Relaxed structures: P-4m2 InGaP2(112) [zincblende (110)] on Pbam Bi2Al4O9(100)

1 cell of InGaP2(112) on 1 of Bi2Al4O9(100), with [1-10] along [001]; the film is strained by +1.0% and +0.7% in the plane and −0.4% along its normal. The learned potential PET-MAD placed the film on the substrate, for up to three pairs of terminations. DFT then relaxed up to 6 Å on each side of the interface, with the rest of the substrate held and the rest of the film rigid, and the same atoms of each slab alone.

The interface (20 Al, 10 Bi, 11 Ga, 11 In, 45 O and 22 P atoms), relaxed in r2SCAN+rVV10:
119
Lattice="5.6766 0 0 0 8.1016 0 0 0 56" pbc="T T F"
Bi 0.001 1.064 7.101
O 0.001 7.503 8.314
O 1.371 1.789 8.425
O 4.304 1.779 8.429
O 2.837 7.452 8.515
Al 2.838 2.262 9.198
Al 1.436 7.83 9.479
Al 4.241 7.832 9.475
O 2.837 3.84 9.819
O 2.834 0.953 10.519
O 5.676 0.478 10.552
O 1.448 6.399 10.621
O 4.227 6.402 10.621
Al 2.839 5.299 10.744
Bi 0 2.693 10.87
Bi 5.676 6.749 12.145
Al 2.837 1.318 12.29
O 0 4.592 12.333
O 2.838 4.758 12.413
O 1.407 2.356 12.469
O 4.268 2.356 12.466
O 2.838 0 13.434
Al 1.477 4.051 13.434
Al 4.199 4.051 13.434
O 1.421 5.721 14.407
O 4.256 5.721 14.407
O 2.838 3.345 14.491
O 0 3.496 14.535
Al 2.838 6.788 14.578
Bi 0 1.337 14.718
Bi 0 5.388 15.997
Al 2.838 2.737 16.137
O 2.838 7.396 16.224
O 0 7.547 16.18
O 1.421 1.67 16.308
O 4.256 1.67 16.308
Al 1.477 0 17.281
Al 4.199 0 17.281
O 2.838 4.051 17.281
O 2.838 0.706 18.339
O 1.421 6.432 18.255
O 4.256 6.432 18.255
O 0 0.554 18.383
Al 2.838 5.364 18.426
Bi 0 2.713 18.566
Bi 0 6.764 19.845
Al 2.838 1.313 19.984
O 0 4.605 20.028
O 2.838 4.757 20.072
O 1.421 2.381 20.155
O 4.256 2.381 20.155
O 2.838 0 21.129
Al 1.477 4.051 21.129
Al 4.199 4.051 21.129
O 2.837 3.317 22.15
O 1.411 5.737 22.099
O 4.252 5.738 22.122
O 5.675 3.509 22.249
Al 2.827 6.791 22.26
Bi 0.017 1.341 22.463
Bi 5.674 5.386 23.703
Al 2.847 2.737 23.804
O 4.231 1.638 23.991
O 1.449 1.667 24.026
O 2.804 7.235 24.017
O 0.023 7.624 23.962
O 2.843 4.188 24.737
Al 4.288 0.116 25.083
Al 1.42 0.169 25.12
Al 2.833 5.791 25.246
O 4.317 6.408 25.826
O 1.384 6.435 25.925
O 2.892 0.723 26.101
O 5.666 0.501 26.367
Bi 0.044 6.763 27.486
In 3.15 1.464 28.05
P 2.094 3.762 28.319
P 2.185 7.42 29.02
Ga 3.359 5.422 29.283
P 4.885 1.332 30.467
In 0.8 3.32 30.525
P 5.14 5.517 30.753
Ga 0.711 7.621 30.84
Ga 3.648 1.43 32.576
P 2.142 3.288 32.703
In 3.519 5.409 32.715
P 2.216 7.598 32.654
P 5.01 1.462 34.581
Ga 0.752 3.392 34.658
P 5.011 5.324 34.738
In 0.73 7.445 34.661
P 2.172 3.461 36.577
In 3.569 1.342 36.657
Ga 3.59 5.391 36.655
P 2.173 7.323 36.734
P 5.01 5.46 38.573
P 5.011 1.22 38.731
In 0.73 3.341 38.653
Ga 0.752 7.39 38.651
Ga 3.59 1.288 40.647
In 3.569 5.34 40.65
P 2.172 7.459 40.569
P 2.173 3.22 40.727
P 5.01 1.357 42.566
Ga 0.752 3.287 42.644
In 0.73 7.339 42.646
P 5.011 5.218 42.723
In 3.554 1.256 44.612
P 2.13 3.358 44.586
Ga 3.571 5.279 44.613
P 2.164 7.228 44.728
P 5.019 5.362 46.537
P 5.004 1.125 46.706
In 0.734 3.239 46.742
Ga 0.739 7.296 46.67
Ga 3.182 1.169 48.178
In 3.198 5.303 48.248
P 1.911 7.401 48.75
P 2.128 3.121 48.895

The strained slab of P-4m2 InGaP2(112) [zincblende (110)] alone (11 Ga, 11 In and 22 P atoms), relaxed in r2SCAN+rVV10:
44
Lattice="5.6766 0 0 0 8.1016 0 0 0 33.6" pbc="T T F"
P 2.122 3.564 6.551
P 1.897 7.363 6.697
In 3.173 1.371 7.193
Ga 3.173 5.503 7.296
In 0.727 3.427 8.694
P 5.005 5.551 8.751
Ga 0.737 7.485 8.774
P 5.004 1.309 8.907
P 2.154 7.549 10.724
Ga 3.563 1.392 10.832
In 3.538 5.415 10.835
P 2.117 3.309 10.857
P 4.998 1.454 12.728
Ga 0.739 3.384 12.806
In 0.718 7.436 12.809
P 4.999 5.315 12.886
P 2.159 3.453 14.724
In 3.556 1.333 14.805
Ga 3.578 5.383 14.802
P 2.16 7.314 14.882
P 4.998 5.452 16.721
In 0.718 3.332 16.801
Ga 0.739 7.381 16.799
P 4.999 1.212 16.878
P 2.159 7.45 18.717
Ga 3.578 1.279 18.795
In 3.556 5.331 18.797
P 2.16 3.211 18.875
P 4.998 1.348 20.713
Ga 0.739 3.278 20.791
In 0.718 7.33 20.794
P 4.999 5.21 20.871
P 2.118 3.349 22.734
In 3.542 1.247 22.76
Ga 3.558 5.27 22.761
P 2.151 7.219 22.876
P 5.006 5.353 24.684
Ga 0.726 7.287 24.818
P 4.991 1.117 24.853
In 0.721 3.23 24.89
Ga 3.17 1.16 26.326
In 3.186 5.294 26.395
P 1.898 7.392 26.898
P 2.115 3.112 27.043
